Relaxed crystal structures

YBe2Si2 (P-3m1), relaxed in r2SCAN:
{"group": "P-3m1", "cell": {"a": 3.909, "c": 6.308}, "sites": [["Y", "1a", 0, 0, 0], ["Be", "2d", "1/3", "2/3", 0.3252], ["Si", "2d", "1/3", "2/3", 0.7033]]}

NaAl2Si2 (P-3m1), relaxed in r2SCAN:
{"group": "P-3m1", "cell": {"a": 4.066, "c": 7.461}, "sites": [["Na", "1a", 0, 0, 0], ["Al", "2d", "1/3", "2/3", 0.3843], ["Si", "2d", "1/3", "2/3", 0.7292]]}

Rh2BeSi2 (P-3m1), relaxed in r2SCAN:
{"group": "P-3m1", "cell": {"a": 3.91, "c": 4.948}, "sites": [["Be", "1a", 0, 0, 0], ["Rh", "2d", "1/3", "2/3", 0.1694], ["Si", "2d", "1/3", "2/3", 0.6506]]}

Tc2Al2Si (P-3m1), relaxed in r2SCAN:
{"group": "P-3m1", "cell": {"a": 4.189, "c": 5.183}, "sites": [["Si", "1a", 0, 0, 0], ["Tc", "2d", "1/3", "2/3", 0.1216], ["Al", "2d", "1/3", "2/3", 0.619]]}

Ru2Al2Si (P-3m1), relaxed in r2SCAN:
{"group": "P-3m1", "cell": {"a": 4.085, "c": 5.137}, "sites": [["Si", "1a", 0, 0, 0], ["Ru", "2d", "1/3", "2/3", 0.1409], ["Al", "2d", "1/3", "2/3", 0.6315]]}

Sc2SiH2 (P-3m1), relaxed in r2SCAN:
{"group": "P-3m1", "cell": {"a": 3.363, "c": 6.706}, "sites": [["Si", "1a", 0, 0, 0], ["Sc", "2d", "1/3", "2/3", 0.3015], ["H", "2d", "1/3", "2/3", 0.6044]]}

Li4Si (P-3m1), relaxed in r2SCAN:
{"group": "P-3m1", "cell": {"a": 4.305, "c": 5.947}, "sites": [["Si", "1a", 0, 0, 0], ["Li", "2d", "1/3", "2/3", 0.1217], ["Li", "2d", "1/3", "2/3", 0.7137]]}

Ru2AlSi2 (P-3m1), relaxed in r2SCAN:
{"group": "P-3m1", "cell": {"a": 4.098, "c": 4.909}, "sites": [["Al", "1a", 0, 0, 0], ["Ru", "2d", "1/3", "2/3", 0.1683], ["Si", "2d", "1/3", "2/3", 0.6507]]}

Rh2AlSi2 (P-3m1), relaxed in r2SCAN:
{"group": "P-3m1", "cell": {"a": 4.1, "c": 4.923}, "sites": [["Al", "1a", 0, 0, 0], ["Rh", "2d", "1/3", "2/3", 0.1711], ["Si", "2d", "1/3", "2/3", 0.652]]}
